Relaxed structures: Sr3AsBi

Films of Sr3AsBi with (100) faces were cut to different thicknesses. Each has the bulk's composition, and bare surfaces. Indices refer to the conventional cell of the ordered crystal (Pmmn). The in-plane lattice was held at the bulk's, and all atoms relaxed.

The (100) surface of Sr3AsBi (Pmmn), 4.8 Å film, relaxed in HSE06:
10
Lattice="7.7084 0 0 0 9.7989 0 0 0 15.3972" pbc="T T F"
Sr 0 8.609 5.796
As 0 5.508 6.564
Bi 3.854 9.418 6.582
Sr 1.828 2.964 7.059
Sr 5.88 2.964 7.059
Sr 2.026 6.835 8.338
Sr 5.682 6.835 8.338
Bi 0 0.381 8.816
As 3.854 4.29 8.833
Sr 3.854 1.19 9.601

The (100) surface of Sr3AsBi (Pmmn), 4.8 Å film, relaxed in PBEsol:
10
Lattice="7.5955 0 0 0 9.664 0 0 0 15.3972" pbc="T T F"
Sr 0 8.44 5.752
As 0 5.431 6.58
Bi 3.798 9.334 6.686
Sr 1.812 2.906 7.022
Sr 5.783 2.906 7.022
Sr 1.986 6.757 8.375
Sr 5.61 6.757 8.375
Bi 0 0.33 8.711
As 3.798 4.233 8.817
Sr 3.798 1.224 9.645

The (100) surface of Sr3AsBi (Pmmn), 4.8 Å film, relaxed in r2SCAN:
10
Lattice="7.6975 0 0 0 9.8066 0 0 0 15.3972" pbc="T T F"
Sr 0 8.612 5.794
As 0 5.513 6.575
Bi 3.849 9.435 6.573
Sr 1.822 2.958 7.057
Sr 5.876 2.958 7.057
Sr 2.027 6.849 8.34
Sr 5.671 6.849 8.34
Bi 0 0.372 8.824
As 3.849 4.294 8.822
Sr 3.849 1.195 9.604

The (100) surface of Sr3AsBi (Pmmn), 7.2 Å film, relaxed in HSE06:
15
Lattice="7.7084 0 0 0 9.7989 0 0 0 17.7944" pbc="T T F"
Bi 3.854 0.286 5.615
Sr 0 8.677 5.968
As 0 5.613 6.597
Sr 1.891 3.038 6.68
Sr 5.817 3.038 6.68
Sr 3.854 0.581 8.897
Bi 0 0.861 8.897
As 3.854 3.947 8.897
Sr 1.857 6.356 8.897
Sr 5.851 6.356 8.897
Sr 1.891 3.038 11.115
Sr 5.817 3.038 11.115
As 0 5.613 11.197
Sr 0 8.677 11.826
Bi 3.854 0.286 12.179

The (100) surface of Sr3AsBi (Pmmn), 7.2 Å film, relaxed in PBEsol:
15
Lattice="7.5955 0 0 0 9.664 0 0 0 17.7944" pbc="T T F"
Bi 3.798 0.249 5.653
Sr 0 8.575 5.994
As 0 5.541 6.63
Sr 1.857 2.992 6.699
Sr 5.738 2.992 6.699
Sr 3.798 0.563 8.897
Bi 0 0.836 8.897
As 3.798 3.873 8.897
Sr 1.845 6.309 8.897
Sr 5.751 6.309 8.897
Sr 1.857 2.992 11.096
Sr 5.738 2.992 11.096
As 0 5.541 11.164
Sr 0 8.575 11.801
Bi 3.798 0.249 12.141

The (100) surface of Sr3AsBi (Pmmn), 7.2 Å film, relaxed in r2SCAN:
15
Lattice="7.6975 0 0 0 9.8066 0 0 0 17.7944" pbc="T T F"
Bi 3.849 0.284 5.62
Sr 0 8.685 5.961
As 0 5.617 6.607
Sr 1.884 3.04 6.679
Sr 5.813 3.04 6.679
Sr 3.849 0.584 8.897
Bi 0 0.86 8.897
As 3.849 3.941 8.897
Sr 1.864 6.368 8.897
Sr 5.834 6.368 8.897
Sr 1.884 3.04 11.116
Sr 5.813 3.04 11.116
As 0 5.617 11.187
Sr 0 8.685 11.833
Bi 3.849 0.284 12.174

The (100) surface of Sr3AsBi (Pmmn), 9.6 Å film, relaxed in HSE06:
20
Lattice="7.7084 0 0 0 9.7989 0 0 0 20.1916" pbc="T T F"
Bi 3.854 0.598 5.501
Sr 0 8.906 6.01
Sr 1.892 3.308 6.631
Sr 5.817 3.308 6.631
As 0 5.886 6.718
Sr 3.854 0.763 8.744
Bi 0 1.227 8.787
As 3.854 4.048 8.884
Sr 1.94 6.528 9.004
Sr 5.768 6.528 9.004
Sr 1.914 3.271 11.188
Sr 5.794 3.271 11.188
As 0 5.751 11.308
Bi 3.854 8.572 11.405
Sr 0 9.036 11.448
As 3.854 3.913 13.474
Sr 1.963 6.491 13.561
Sr 5.746 6.491 13.561
Sr 3.854 0.892 14.182
Bi 0 9.201 14.69

The (100) surface of Sr3AsBi (Pmmn), 9.6 Å film, relaxed in PBEsol:
20
Lattice="7.5955 0 0 0 9.664 0 0 0 20.1916" pbc="T T F"
Bi 3.798 0.514 5.571
Sr 0 8.776 6.043
Sr 1.861 3.241 6.658
Sr 5.735 3.241 6.658
As 0 5.781 6.753
Sr 3.798 0.752 8.778
Bi 0 1.193 8.777
As 3.798 3.98 8.895
Sr 1.92 6.458 9.004
Sr 5.675 6.458 9.004
Sr 1.878 3.206 11.187
Sr 5.718 3.206 11.187
As 0 5.684 11.297
Bi 3.798 8.471 11.415
Sr 0 8.912 11.414
As 3.798 3.883 13.439
Sr 1.937 6.423 13.534
Sr 5.658 6.423 13.534
Sr 3.798 0.888 14.148
Bi 0 9.15 14.621

The (100) surface of Sr3AsBi (Pmmn), 9.6 Å film, relaxed in r2SCAN:
20
Lattice="7.6975 0 0 0 9.8066 0 0 0 20.1916" pbc="T T F"
Bi 3.849 0.583 5.521
Sr 0 8.91 6.003
Sr 1.886 3.305 6.631
Sr 5.812 3.305 6.631
As 0 5.885 6.725
Sr 3.849 0.768 8.758
Bi 0 1.228 8.783
As 3.849 4.047 8.885
Sr 1.944 6.534 9.001
Sr 5.754 6.534 9.001
Sr 1.905 3.272 11.19
Sr 5.792 3.272 11.19
As 0 5.759 11.306
Bi 3.849 8.579 11.409
Sr 0 9.038 11.433
As 3.849 3.921 13.467
Sr 1.963 6.501 13.561
Sr 5.734 6.501 13.561
Sr 3.849 0.897 14.189
Bi 0 9.224 14.671
